Relaxed structures: Ba3Sc2WO9

One point defect at a time was put into Ba3Sc2WO9: O vacancy (next to 2 Sc); Sc vacancy; Sc interstitial. The perfect cell has 30 atoms. Its lattice was held, and the atoms relaxed.

Ba3Sc2WO9 (P-3m1), relaxed in r2SCAN+rVV10:
{"group": "P-3m1", "cell": {"a": 5.803, "c": 7.124}, "sites": [["Ba", "1a", 0, 0, 0], ["Ba", "2d", "1/3", "2/3", 0.3239], ["O", "3e", 0, 0.5, 0], ["O", "6i", 0.1573, 0.3147, 0.6548], ["Sc", "2d", "1/3", "2/3", 0.8423], ["W", "1b", 0, 0, 0.5]]}

A neutral O vacancy (next to 2 Sc) in Ba3Sc2WO9 (P-3m1), 30-atom cell, spin-polarized, relaxed in r2SCAN:
{"group": "C2/m", "cell": {"a": 10.086, "b": 5.823, "c": 14.298, "beta": 90.0}, "sites": [["Ba", "2a", 0, 0, 0], ["Ba", "2c", 0, 0, 0.5], ["Ba", "4i", 0.167, 0.5, 0.3399], ["Ba", "4i", 0.1681, 0.5, 0.8323], ["O", "2d", 0, 0.5, 0.5], ["O", "4e", 0.25, 0.25, 0], ["O", "4f", 0.25, 0.25, 0.5], ["O", "4i", 0.1617, 0, 0.3244], ["O", "4i", 0.1619, 0, 0.8275], ["O", "8j", 0.0755, 0.2388, 0.1677], ["O", "8j", 0.0767, 0.2369, 0.6732], ["Sc", "4i", 0.1661, 0.5, 0.5794], ["Sc", "4i", 0.1789, 0.5, 0.0867], ["W", "4i", 0.0015, 0, 0.2499]]}

A neutral O vacancy (next to 2 Sc) in Ba3Sc2WO9 (P-3m1), 30-atom cell, spin-polarized, relaxed in PBEsol (doubtful):
{"group": "C2/m", "cell": {"a": 10.022, "b": 5.786, "c": 14.206, "beta": 90.0}, "sites": [["Ba", "2a", 0, 0, 0], ["Ba", "2c", 0, 0, 0.5], ["Ba", "4i", 0.1669, 0.5, 0.3412], ["Ba", "4i", 0.1688, 0.5, 0.8316], ["O", "2d", 0, 0.5, 0.5], ["O", "4e", 0.25, 0.25, 0], ["O", "4f", 0.25, 0.25, 0.5], ["O", "4i", 0.1622, 0, 0.3238], ["O", "4i", 0.1646, 0, 0.8263], ["O", "8j", 0.0737, 0.2396, 0.1662], ["O", "8j", 0.0769, 0.2383, 0.6728], ["Sc", "4i", 0.1659, 0.5, 0.5799], ["Sc", "4i", 0.1785, 0.5, 0.0867], ["W", "4i", 0.0011, 0, 0.2496]]}

A neutral O vacancy (next to 2 Sc) in Ba3Sc2WO9 (P-3m1), 30-atom cell, spin-polarized, relaxed in r2SCAN+rVV10:
{"group": "C2/m", "cell": {"a": 10.051, "b": 5.803, "c": 14.248, "beta": 90.0}, "sites": [["Ba", "2a", 0, 0, 0], ["Ba", "2c", 0, 0, 0.5], ["Ba", "4i", 0.1668, 0.5, 0.34], ["Ba", "4i", 0.1687, 0.5, 0.8326], ["O", "2d", 0, 0.5, 0.5], ["O", "4e", 0.25, 0.25, 0], ["O", "4f", 0.25, 0.25, 0.5], ["O", "4i", 0.1617, 0, 0.3244], ["O", "4i", 0.1628, 0, 0.8274], ["O", "8j", 0.0751, 0.2392, 0.1675], ["O", "8j", 0.0772, 0.2375, 0.6731], ["Sc", "4i", 0.1662, 0.5, 0.5797], ["Sc", "4i", 0.1778, 0.5, 0.0865], ["W", "4i", 0.001, 0, 0.2499]]}

A neutral Sc vacancy in Ba3Sc2WO9 (P-3m1), 30-atom cell, spin-polarized, relaxed in r2SCAN:
29
Lattice="5.8234 0 0 -2.9117 5.0432 0 0 0 14.2976" pbc="T T T"
Ba 0 0 0.104
Sc 2.912 1.681 1.192
O 1.385 0.8 2.35
O 4.438 0.8 2.35
O 2.912 3.444 2.35
Ba 0 3.362 2.498
W 0 0 3.595
O 0 1.552 4.568
O -1.568 4.267 4.568
O 1.568 4.267 4.568
Ba 2.912 1.681 4.823
Ba 0 0 6.978
O 2.912 0.216 7.185
O 1.643 2.414 7.185
O 4.181 2.414 7.185
Sc 2.912 1.681 8.627
Ba 0 3.362 9.377
O 1.361 0.786 9.648
O 4.462 0.786 9.648
O 2.912 3.472 9.648
W 0 0 10.807
O 0 1.594 11.82
O -1.531 4.246 11.82
O 1.531 4.246 11.82
Ba 2.912 1.681 12.095
Sc 0 3.362 13.207
O 2.912 0.018 14.24
O 1.472 2.512 14.24
O 4.352 2.512 14.24

A neutral Sc vacancy in Ba3Sc2WO9 (P-3m1), 30-atom cell, spin-polarized, relaxed in PBEsol:
29
Lattice="5.7864 0 0 -2.8932 5.0111 0 0 0 14.206" pbc="T T T"
Ba 0 0 0.09
Sc 2.893 1.67 1.194
O 1.376 0.795 2.335
O 4.41 0.795 2.335
O 2.893 3.422 2.335
Ba 0 3.341 2.499
W 0 0 3.573
O 0 1.555 4.554
O -1.546 4.234 4.554
O 1.546 4.234 4.554
Ba 2.893 1.67 4.864
Ba 0 0 6.939
O 2.893 0.138 7.154
O 1.566 2.437 7.154
O 4.22 2.437 7.154
Sc 2.893 1.67 8.493
Ba 0 3.341 9.277
O 1.362 0.786 9.58
O 4.425 0.786 9.58
O 2.893 3.439 9.58
W 0 0 10.717
O 0 1.589 11.757
O -1.517 4.217 11.757
O 1.517 4.217 11.757
Ba 2.893 1.67 11.983
Sc 0 3.341 13.092
O 2.893 0.019 14.15
O 1.463 2.496 14.15
O 4.323 2.496 14.15

A neutral Sc vacancy in Ba3Sc2WO9 (P-3m1), 30-atom cell, spin-polarized, relaxed in r2SCAN+rVV10:
29
Lattice="5.8032 0 0 -2.9016 5.0257 0 0 0 14.2477" pbc="T T T"
Ba 0 0 0.102
Sc 2.902 1.675 1.194
O 1.381 0.797 2.347
O 4.422 0.797 2.347
O 2.902 3.431 2.347
Ba 0 3.35 2.486
W 0 0 3.591
O 0 1.553 4.562
O -1.557 4.249 4.562
O 1.557 4.249 4.562
Ba 2.902 1.675 4.806
Ba 0 0 6.96
O 2.902 0.2 7.154
O 1.624 2.413 7.154
O 4.179 2.413 7.154
Sc 2.902 1.675 8.58
Ba 0 3.35 9.337
O 1.358 0.784 9.611
O 4.445 0.784 9.611
O 2.902 3.457 9.611
W 0 0 10.765
O 0 1.593 11.78
O -1.522 4.229 11.78
O 1.522 4.229 11.78
Ba 2.902 1.675 12.045
Sc 0 3.35 13.152
O 2.902 0.019 14.193
O 1.467 2.504 14.193
O 4.336 2.504 14.193

A neutral Sc interstitial in Ba3Sc2WO9 (P-3m1), 30-atom cell, relaxed in r2SCAN (doubtful: the result may have an error that comes from the set-up or the analysis):
31
Lattice="5.8234 0 0 -2.9117 5.0432 0 0 0 14.2976" pbc="T T T"
Sc 2.911 1.868 1.068
Ba -0.001 3.644 2.087
O 2.911 3.708 2.412
O 1.507 0.994 2.463
O 4.317 0.996 2.462
W -0.001 0.433 3.39
O -0.001 2.385 4.321
Ba 2.91 2.262 4.561
O -1.602 4.821 4.953
O 1.599 4.82 4.953
Sc -0.003 3.949 5.777
Sc -0.002 1.238 5.89
O 1.45 2.218 6.954
O 4.375 2.231 6.951
O 0.012 4.676 7.54
Ba 2.908 4.366 7.707
Sc 2.911 1.38 8.377
O 1.368 0.673 9.625
O 4.459 0.678 9.627
Ba -0.001 3.102 9.605
O 2.911 3.169 9.732
W 2.912 4.948 10.833
O 0.002 1.545 11.894
O -1.501 4.188 11.852
O 1.502 4.189 11.853
Ba 2.912 1.638 11.991
Sc 0 3.397 13.12
O 2.911 0.133 14.233
Ba 0 0.092 14.26
O -1.439 2.634 14.295
O 1.439 2.634 14.296

A neutral Sc interstitial in Ba3Sc2WO9 (P-3m1), 30-atom cell, relaxed in PBEsol (doubtful: the result may have an error that comes from the set-up or the analysis):
31
Lattice="5.7864 0 0 -2.8932 5.0111 0 0 0 14.206" pbc="T T T"
O -1.429 2.616 0
O 1.429 2.619 0.001
Sc 2.893 1.856 1.069
Ba -0.001 3.617 2.062
O 1.501 0.984 2.441
O 4.284 0.984 2.44
O 2.893 3.687 2.39
W -0.001 0.424 3.378
O -0.002 2.363 4.284
Ba 2.891 2.256 4.527
O -1.603 4.788 4.92
O 1.598 4.787 4.918
Sc -0.005 3.928 5.734
Sc -0.003 1.245 5.877
O 1.451 2.212 6.91
O 4.338 2.232 6.908
O 0.022 4.63 7.504
Ba 2.886 4.328 7.652
Sc 2.893 1.371 8.32
Ba -0.002 3.081 9.55
O 1.359 0.674 9.555
O 4.431 0.682 9.559
O 2.891 3.145 9.674
W 2.894 4.916 10.757
O 0.004 1.538 11.822
O -1.486 4.156 11.778
O 1.488 4.159 11.781
Ba 2.894 1.629 11.923
Sc 0 3.374 13.033
O 2.891 0.134 14.138
Ba 0 0.091 14.167

A neutral Sc interstitial in Ba3Sc2WO9 (P-3m1), 30-atom cell, relaxed in r2SCAN+rVV10 (doubtful: the result may have an error that comes from the set-up or the analysis):
31
Lattice="5.8032 0 0 -2.9016 5.0257 0 0 0 14.2477" pbc="T T T"
Sc 2.902 1.863 1.07
Ba 0 3.63 2.082
O 4.301 0.987 2.447
O 2.904 3.684 2.402
O 1.506 0.986 2.451
W 0 0.424 3.377
O -0.002 2.369 4.299
Ba 2.9 2.243 4.548
O -1.594 4.793 4.932
O 1.592 4.792 4.931
Sc -0.001 3.917 5.765
Sc -0.001 1.223 5.867
O 1.44 2.225 6.925
O 4.362 2.228 6.925
O 0.004 4.666 7.516
Ba 2.9 4.358 7.681
Sc 2.901 1.388 8.348
O 1.363 0.682 9.59
O 4.441 0.683 9.591
Ba 0 3.101 9.574
O 2.901 3.159 9.7
W 2.902 4.936 10.796
O -1.492 4.177 11.811
O 1.494 4.177 11.812
O 0.001 1.547 11.857
Ba 2.902 1.636 11.953
Sc 0 3.386 13.074
Ba 0 0.094 14.214
O 2.901 0.134 14.182
O -1.435 2.626 14.244
O 1.434 2.625 14.246
